Relaxed point defects in Al2SnO5 (Cmcm)

Each is one defect in a periodic cell, named by the atoms that it adds and removes. Nearby atoms may have rearranged, and its site needn't be the most stable one. Unless it was free, the lattice is the bulk crystal's, which may come from another functional.

Sr in place of one Sn atom (Al20O50Sn9Sr, charge -2), loosely relaxed in r2SCAN:
80
Lattice="0 -9.5708 0 0 0 10.0575 -9.0923 -4.7854 0" pbc="T T T"
O -9.089 -7.823 0.402
Al -7.276 -8.274 0.522
Al -3.63 -8.276 0.515
Al 0.001 -8.246 0.46
Al -5.461 -3.49 0.513
Al -1.815 -3.487 0.53
O -7.26 -12.514 0.629
O -5.425 -7.744 0.58
O -1.829 -7.733 0.631
O -3.672 -2.959 0.575
O -9.071 -5.094 0.977
O -7.27 -10.002 1.079
O -3.657 -9.995 1.103
O -5.435 -5.208 1.102
O -1.816 -5.219 1.079
O -9.09 -12.18 2.508
O -5.456 -12.246 2.516
Sn -7.271 -11.352 2.51
Sn -3.632 -11.385 2.512
O -7.079 -7.72 2.52
O -3.633 -7.46 2.511
Sr -9.09 -6.624 2.51
Sn -5.458 -6.598 2.511
Sn -1.817 -6.566 2.513
O -2.01 -2.934 2.5
O -7.273 -10.005 3.943
O -3.653 -9.995 3.921
O -5.434 -5.209 3.92
O -1.815 -5.216 3.944
O -0.016 -0.309 4.042
O -7.263 -12.518 4.39
O -5.419 -7.744 4.448
O -1.827 -7.729 4.393
O -3.663 -2.959 4.443
Al -7.274 -8.273 4.493
Al -3.628 -8.276 4.509
Al -5.459 -3.49 4.506
Al -1.812 -3.488 4.502
Al -9.091 -13.034 4.562
O 0.001 -3.037 4.62
Al 0 -1.281 5.545
Al -7.258 -10.856 5.572
Al -3.641 -10.886 5.563
Al -5.447 -6.102 5.562
Al -1.832 -6.07 5.574
O -5.461 -11.374 5.705
O -7.247 -6.57 5.712
O -3.626 -6.587 5.709
O 0.001 -6.556 5.699
O -1.842 -1.785 5.716
O -7.191 -9.151 6.146
O -3.617 -9.16 6.135
O -5.467 -4.373 6.132
O -9.079 -13.905 6.2
O -1.898 -4.366 6.151
Sn -9.091 -12.509 7.54
O -7.264 -11.663 7.538
Sn -7.274 -7.758 7.537
Sn -3.634 -7.782 7.541
O -9.091 -6.901 7.543
O -5.438 -6.905 7.537
O -1.826 -6.877 7.542
Sn -5.456 -2.996 7.539
Sn -1.815 -2.974 7.543
O -3.65 -2.12 7.538
O -7.191 -9.151 8.93
O -3.622 -9.16 8.947
O -0.013 -9.12 8.88
O -5.471 -4.374 8.945
O -1.9 -4.366 8.934
O -5.462 -11.372 9.369
O -9.09 -11.34 9.381
O -7.244 -6.57 9.362
O -3.629 -6.589 9.374
O -1.844 -1.786 9.371
Al -7.257 -10.856 9.506
Al -3.644 -10.887 9.519
Al -9.088 -6.068 9.532
Al -5.448 -6.1 9.519
Al -1.832 -6.071 9.507

Sr in place of one Sn atom (Al20O50Sn9Sr), loosely relaxed in r2SCAN:
80
Lattice="0 -9.5708 0 0 0 10.0575 -9.0923 -4.7854 0" pbc="T T T"
Al -3.664 -8.3 0.536
Al -5.428 -3.516 0.536
O 0 -2.961 0.478
Al -7.32 -8.252 0.572
O -5.459 -7.78 0.621
Al -1.773 -3.466 0.573
O -3.633 -2.994 0.62
O -0.001 -0.171 0.569
O -7.248 -12.496 0.682
Al 0 -8.051 0.666
O -1.844 -7.71 0.681
O -7.315 -9.991 1.1
O -3.616 -10.017 1.112
O -5.475 -5.233 1.111
O -1.777 -5.204 1.1
O -5.422 -12.265 2.514
Sn -3.589 -11.416 2.514
Sn -7.194 -11.322 2.515
O -7.222 -7.605 2.514
O -3.67 -7.481 2.515
O 0 -7.417 2.516
Sn -5.5 -6.63 2.515
Sn -1.898 -6.538 2.515
O -1.87 -2.82 2.515
Sr 0 -1.396 2.519
O -7.313 -9.991 3.93
O -3.615 -10.018 3.918
O -5.476 -5.233 3.918
O -1.778 -5.206 3.931
O -7.248 -12.497 4.347
O -1.844 -7.711 4.348
Al 0 -8.05 4.365
O -5.459 -7.78 4.408
O -3.633 -2.994 4.409
Al -7.319 -8.253 4.459
Al -3.664 -8.301 4.493
Al -5.428 -3.516 4.492
Al -1.773 -3.468 4.458
O -0.001 -0.168 4.465
O -0.001 -2.964 4.553
Al -7.19 -10.861 5.535
Al -1.903 -6.076 5.536
Al -3.622 -10.906 5.562
Al -5.47 -6.121 5.562
O -5.439 -11.406 5.681
O 0.001 -6.673 5.675
O -3.653 -6.62 5.682
Al -0.001 -1.445 5.692
O -7.245 -6.619 5.755
O -1.849 -1.834 5.759
O -7.233 -9.189 6.122
O -3.618 -9.176 6.123
O -5.475 -4.391 6.123
O -1.861 -4.404 6.122
O 0.001 -9.429 6.744
O -7.244 -11.665 7.544
Sn -7.224 -7.838 7.543
Sn -3.641 -7.826 7.543
Sn 0 -7.573 7.543
O -5.422 -6.929 7.543
O -1.849 -6.88 7.542
Sn -1.868 -3.053 7.544
Sn -5.453 -3.041 7.544
O 0 -2.322 7.541
O -3.673 -2.144 7.544
O -9.089 -14.212 8.349
O -7.232 -9.188 8.966
O -3.617 -9.176 8.963
O -5.475 -4.392 8.963
O -1.861 -4.403 8.966
O -7.244 -6.619 9.332
O -1.848 -1.833 9.33
O -5.44 -11.405 9.407
O 0 -6.673 9.412
O -3.652 -6.62 9.405
Al -0.001 -1.445 9.395
Al -3.622 -10.906 9.525
Al -5.47 -6.121 9.525
Al -7.19 -10.86 9.552
Al -1.902 -6.075 9.553

Sr in place of one Sn atom (Al20O50Sn9Sr, charge +2, atomic moments summing to 1.7 μB), loosely relaxed in r2SCAN:
80
Lattice="0 -9.5708 0 0 0 10.0575 -9.0923 -4.7854 0" pbc="T T T"
Al -0.017 -8.347 0.286
Al -3.617 -8.321 0.455
Al -5.492 -3.49 0.504
O -3.712 -2.983 0.524
O -5.4 -7.76 0.615
O -1.782 -7.774 0.56
Al -1.899 -3.513 0.584
O -0.023 -3.107 0.551
Al -7.244 -8.228 0.718
O -7.342 -12.571 0.79
O -3.673 -10.014 1.023
O -1.839 -5.269 1.038
O -0.074 -0.381 1.021
O -5.516 -5.202 1.132
O -7.3 -9.978 1.211
Sn -1.809 -6.633 2.436
O -1.909 -2.896 2.366
Sn -3.547 -11.33 2.452
O -3.569 -7.567 2.477
O -7.185 -7.47 2.508
Sn -5.328 -6.646 2.487
O -5.388 -12.211 2.583
Sn -7.219 -11.345 2.582
O -9.09 -12.209 2.76
Sr -8.086 -5.271 2.989
O -3.488 -9.978 3.897
O -1.994 -5.307 3.874
O -5.529 -5.184 3.868
O -7.21 -9.974 3.987
Al -1.901 -3.583 4.13
O -9.064 -8.11 4.191
O -7.274 -12.572 4.343
Al -7.141 -8.227 4.445
O -5.375 -7.711 4.379
O -1.846 -7.743 4.445
O -3.548 -2.89 4.426
O -0.608 -2.075 4.412
Al -3.598 -8.276 4.491
Al -5.377 -3.434 4.485
Al -0.054 -7.774 4.584
Al -3.639 -10.823 5.526
O -7.382 -6.537 5.456
Al -5.492 -6.07 5.546
O -5.402 -11.377 5.634
Al -7.166 -10.779 5.636
Al -1.92 -5.952 5.604
O -3.664 -6.515 5.745
O -0.03 -6.388 5.696
O -9.025 -13.854 5.832
Al -9.088 -6.021 6.015
O -1.79 -4.182 5.982
O -7.17 -9.059 6.144
O -3.755 -9.119 6.107
O -5.462 -4.355 6.087
O -1.86 -1.433 6.141
O -7.28 -11.712 7.296
Sn -0.001 -7.738 7.443
Sn -3.685 -7.75 7.515
O -5.537 -6.869 7.46
O -1.818 -6.888 7.502
Sn -5.506 -3.038 7.542
O -9.02 -6.967 7.563
Sn -1.873 -2.997 7.57
Sn -7.239 -7.869 7.68
O -3.722 -2.188 7.683
O -9.038 -14.013 8.726
O -3.662 -9.171 8.886
O -1.75 -4.391 8.937
O -5.597 -4.399 8.955
O -7.369 -9.177 9.093
O -9.04 -11.459 9.325
O -3.655 -6.584 9.328
O -5.601 -11.411 9.402
O -1.813 -1.832 9.365
Al -3.687 -10.923 9.458
O -7.287 -6.639 9.471
Al -1.821 -6.111 9.463
Al -5.486 -6.09 9.556
Al -0.027 -1.325 9.576
Al -7.313 -10.857 9.688

Sr in place of one Sn atom (Al20O50Sn9Sr, charge +4, atomic moments summing to 1.7 μB), loosely relaxed in r2SCAN:
80
Lattice="0 -9.5708 0 0 0 10.0575 -9.0923 -4.7854 0" pbc="T T T"
O -0.182 -9.585 0.276
Al -3.636 -8.295 0.488
O -9.01 -7.715 0.493
Al -1.71 -3.469 0.502
Al -0.062 -7.825 0.615
O -1.91 -7.614 0.584
Al -5.406 -3.476 0.63
O -7.284 -12.566 0.655
Al -7.258 -8.345 0.703
O -5.403 -7.747 0.703
O -3.522 -3.007 0.854
O -3.517 -9.97 1.131
O -7.257 -10.06 1.153
O -5.643 -5.216 1.232
O -1.787 -5.152 1.151
Sr -8.255 -5.604 2.281
O -0.057 -7.441 2.371
O -1.597 -2.333 2.371
O -5.48 -12.25 2.535
Sn -3.667 -11.336 2.546
Sn -7.296 -11.396 2.568
O -7.143 -7.664 2.564
Sn -5.354 -6.701 2.563
Sn -1.819 -6.503 2.57
O -3.535 -7.517 2.66
O -0.9 -2.96 3.319
O -5.501 -5.266 3.93
O -7.392 -10.034 3.973
O -3.645 -10.029 3.991
O -1.766 -5.217 4.029
O -0.322 -0.375 4.181
O -7.365 -12.687 4.274
Al -7.094 -8.311 4.344
O -3.68 -3.031 4.319
Al -3.526 -8.304 4.537
O -5.365 -7.754 4.484
O -1.698 -7.75 4.474
Al -5.523 -3.523 4.476
Al -2.055 -3.592 4.7
Al -9.072 -13.055 4.796
O -7.866 -6.828 5.115
Al -5.254 -6.111 5.543
O -5.537 -11.443 5.629
Al -3.726 -10.883 5.631
Al -7.247 -10.804 5.623
O -3.518 -6.596 5.695
Al -1.749 -6.15 5.662
O -1.833 -1.963 5.723
O -9 -11.401 5.822
Al -0.185 -1.225 5.805
O -7.239 -9.082 6.091
O -5.5 -4.413 6.114
O -3.534 -9.177 6.163
O -1.765 -4.448 6.23
O -8.971 -13.936 6.415
O -5.538 -6.958 7.177
O -3.707 -2.155 7.421
Sn -3.679 -7.781 7.537
O -9.058 -7.001 7.527
Sn -7.214 -7.9 7.632
O -1.824 -6.919 7.609
Sn -5.456 -3.105 7.584
Sn -1.898 -3.046 7.584
Sn -9.05 -12.422 7.675
O -7.183 -11.661 7.707
O -0.079 -9.379 8.851
O -3.682 -9.162 8.943
O -1.867 -4.389 8.981
O -7.108 -9.184 9.059
O -5.363 -4.377 9.06
O -7.194 -6.561 9.288
O -3.759 -6.577 9.307
Al -9.058 -6.379 9.325
O -1.854 -1.864 9.316
O -9.082 -11.325 9.419
O -5.333 -11.45 9.527
Al -1.962 -6.059 9.535
Al -7.11 -10.899 9.577
Al -3.605 -10.839 9.573
Al -5.488 -6.053 9.667

Sr in place of one Sn atom (Al20O50Sn9Sr, charge -1, atomic moments summing to 0.9 μB), loosely relaxed in r2SCAN:
80
Lattice="0 -9.5708 0 0 0 10.0575 -9.0923 -4.7854 0" pbc="T T T"
O -9.091 -7.807 0.444
Al -3.636 -8.292 0.521
Al -0.002 -8.174 0.458
Al -5.456 -3.506 0.522
O -7.269 -12.524 0.628
Al -7.283 -8.285 0.555
O -5.433 -7.763 0.597
O -1.825 -7.739 0.632
Al -1.809 -3.497 0.552
O -3.659 -2.978 0.598
O -9.086 -5.068 0.863
O -7.283 -10.016 1.088
O -3.632 -10.01 1.11
O -5.461 -5.226 1.109
O -1.807 -5.229 1.089
O -5.462 -12.264 2.513
Sn -7.267 -11.362 2.514
Sn -3.633 -11.407 2.515
O -7.124 -7.695 2.514
O -3.632 -7.477 2.515
O 0 -7.433 2.52
Sn -5.462 -6.62 2.515
Sn -1.825 -6.576 2.515
Sr -9.091 -6.506 2.516
O -1.969 -2.909 2.517
O -7.284 -10.015 3.941
O -3.633 -10.011 3.922
O -5.461 -5.225 3.921
O -1.808 -5.23 3.942
O -0.004 -0.282 4.164
O -7.266 -12.524 4.398
O -5.434 -7.763 4.432
O -1.826 -7.737 4.402
O -3.659 -2.977 4.434
Al -7.284 -8.283 4.477
Al -3.637 -8.292 4.509
Al -5.456 -3.507 4.509
Al -1.809 -3.499 4.476
Al 0.001 -8.172 4.566
O -0.001 -3.02 4.588
Al -7.236 -10.862 5.57
Al -3.639 -10.898 5.565
Al -5.455 -6.113 5.564
Al -1.856 -6.078 5.573
Al 0 -1.362 5.623
O -9.09 -11.366 5.708
O -5.456 -11.391 5.703
O -7.252 -6.592 5.731
O -3.638 -6.605 5.701
O -1.841 -1.802 5.734
O -7.212 -9.165 6.14
O -3.624 -9.172 6.135
O -5.47 -4.387 6.135
O -1.882 -4.378 6.139
O -9.083 -13.952 6.229
O -7.262 -11.673 7.549
Sn -7.249 -7.793 7.544
Sn -3.634 -7.803 7.544
Sn -0.001 -7.705 7.542
O -5.431 -6.92 7.544
O -1.831 -6.886 7.538
Sn -5.458 -3.017 7.544
Sn -1.842 -3.006 7.544
O 0 -2.158 7.545
O -3.66 -2.133 7.544
O -7.211 -9.164 8.949
O -0.011 -9.168 8.853
O -1.881 -4.379 8.948
O -3.621 -9.173 8.953
O -5.469 -4.387 8.954
O -5.455 -11.391 9.387
O -7.251 -6.589 9.353
O -3.635 -6.605 9.386
O -0.002 -6.582 9.378
O -1.841 -1.806 9.359
Al -7.237 -10.864 9.515
Al -3.638 -10.898 9.524
Al -9.091 -6.148 9.462
Al -5.454 -6.113 9.523
Al -1.855 -6.076 9.517

Sr in place of one Sn atom (Al20O50Sn9Sr, charge +1, atomic moments summing to 0.9 μB), loosely relaxed in r2SCAN:
80
Lattice="0 -9.5708 0 0 0 10.0575 -9.0923 -4.7854 0" pbc="T T T"
Al -9.077 -13.038 0.202
Al -3.647 -8.271 0.495
Al -5.437 -3.457 0.53
Al -7.318 -8.223 0.645
O -9.082 -7.695 0.567
O -5.44 -7.725 0.624
O -1.783 -7.707 0.555
Al -1.751 -3.455 0.605
O -3.625 -2.944 0.583
O -7.318 -12.512 0.679
O -0.098 -0.243 0.873
O -3.628 -9.979 1.066
O -5.438 -5.172 1.122
O -1.746 -5.213 1.082
O -7.361 -9.974 1.157
Sn -1.823 -6.617 2.437
O -5.41 -12.227 2.509
Sn -7.24 -11.363 2.523
Sn -3.592 -11.349 2.472
O -3.609 -7.511 2.451
Sn -5.408 -6.579 2.505
O -1.88 -2.818 2.492
O -7.154 -7.548 2.57
O -0.004 -7.405 2.731
Sr -8.992 -6.108 2.724
O -7.153 -9.994 3.944
O -3.481 -9.994 3.929
O -2.026 -5.319 3.895
O -5.427 -5.181 3.915
Al -1.958 -3.616 4.227
O -7.253 -12.526 4.348
O -9.03 -8.277 4.285
Al -7.108 -8.257 4.431
O -1.824 -7.776 4.415
O -5.355 -7.718 4.406
Al -3.593 -8.273 4.501
Al 0.001 -7.841 4.517
Al -5.431 -3.457 4.51
O -3.598 -2.898 4.462
O -0.677 -2.313 4.751
O -7.356 -6.572 5.538
O -5.427 -11.377 5.649
Al -7.166 -10.799 5.592
Al -3.672 -10.841 5.587
Al -5.468 -6.077 5.557
Al -1.914 -6.001 5.603
O -3.645 -6.544 5.74
O -0.01 -6.423 5.656
O -9.006 -13.863 5.81
O -1.876 -4.241 6.041
O -7.137 -9.091 6.121
O -3.725 -9.123 6.131
Al -9.034 -6.013 6.068
O -5.515 -4.361 6.121
O -1.862 -1.363 6.183
Sn -9.079 -12.489 7.388
O -7.264 -11.655 7.369
O -5.489 -6.862 7.443
Sn -3.662 -7.734 7.536
O -1.811 -6.875 7.47
Sn -7.202 -7.847 7.625
O -9.03 -6.99 7.585
Sn -5.5 -3.021 7.552
Sn -1.885 -3 7.59
O -3.721 -2.148 7.594
O -9.009 -13.976 8.639
O -3.664 -9.137 8.921
O -7.24 -9.163 9.032
O -5.504 -4.364 8.972
O -1.794 -4.37 8.963
O -9.053 -11.4 9.282
O -3.644 -6.563 9.342
O -1.826 -1.775 9.313
O -5.515 -11.385 9.416
O -7.242 -6.577 9.386
Al -3.65 -10.882 9.483
Al -9.09 -6.124 9.535
Al -1.816 -6.066 9.502
Al -7.27 -10.837 9.611
Al -5.469 -6.065 9.561

Sr in place of one Sn atom (Al20O50Sn9Sr, charge +3, atomic moments summing to 0.9 μB), loosely relaxed in r2SCAN:
80
Lattice="0 -9.5708 0 0 0 10.0575 -9.0923 -4.7854 0" pbc="T T T"
O -0.165 -9.573 0.271
Al -3.646 -8.267 0.524
O -9.021 -7.709 0.504
Al -1.722 -3.46 0.504
O -7.267 -12.539 0.64
Al -7.265 -8.324 0.625
Al -0.045 -7.816 0.599
O -1.894 -7.616 0.591
Al -5.413 -3.482 0.616
O -5.442 -7.748 0.703
O -3.545 -3 0.86
O -7.23 -10.034 1.11
O -3.539 -9.959 1.158
O -5.649 -5.216 1.218
O -1.783 -5.144 1.151
Sr -8.333 -5.651 2.278
O -0.039 -7.401 2.353
O -1.616 -2.351 2.362
O -5.489 -12.254 2.547
Sn -7.281 -11.361 2.539
Sn -3.678 -11.338 2.563
O -7.16 -7.655 2.639
O -3.562 -7.501 2.589
Sn -5.388 -6.694 2.567
Sn -1.833 -6.501 2.568
O -0.903 -2.945 3.323
O -7.411 -10.019 3.946
O -5.531 -5.269 3.938
O -3.648 -10.022 3.998
O -1.781 -5.191 4.01
O -0.286 -0.366 4.159
O -7.373 -12.616 4.317
O -3.675 -3.029 4.315
Al -7.046 -8.332 4.434
O -1.737 -7.695 4.44
O -5.322 -7.78 4.488
Al -5.53 -3.532 4.488
Al -3.521 -8.3 4.551
Al -2.047 -3.58 4.707
Al -0.025 -8.311 4.759
O -7.607 -6.867 5.442
Al -7.259 -10.898 5.549
O -5.513 -11.471 5.621
Al -3.7 -10.885 5.63
Al -5.347 -6.145 5.564
Al -1.778 -6.142 5.641
O -3.55 -6.586 5.714
O -1.771 -1.978 5.701
Al -0.08 -1.218 5.705
O -9.038 -11.409 5.82
O -7.151 -9.233 6.112
O -5.525 -4.429 6.123
O -3.489 -9.182 6.174
O -1.761 -4.451 6.23
O -8.986 -13.938 6.409
O -5.505 -6.965 7.252
O -3.682 -2.162 7.382
Sn -7.248 -7.881 7.503
Sn -3.677 -7.787 7.553
O -1.84 -6.913 7.629
Sn -5.436 -3.102 7.57
Sn -1.885 -3.035 7.578
O -0.004 -2.236 7.572
Sn -9.068 -12.423 7.655
O -7.19 -11.709 7.717
O -0.113 -9.376 8.846
O -7.148 -9.155 8.989
O -3.669 -9.152 8.976
O -5.353 -4.378 9.05
O -1.893 -4.378 8.984
O -7.211 -6.565 9.287
Al -9.056 -6.375 9.322
O -1.872 -1.863 9.347
O -9.083 -11.312 9.404
O -3.755 -6.582 9.358
O -5.323 -11.437 9.497
Al -7.106 -10.867 9.524
Al -1.961 -6.054 9.538
Al -3.604 -10.825 9.607
Al -5.505 -6.064 9.644
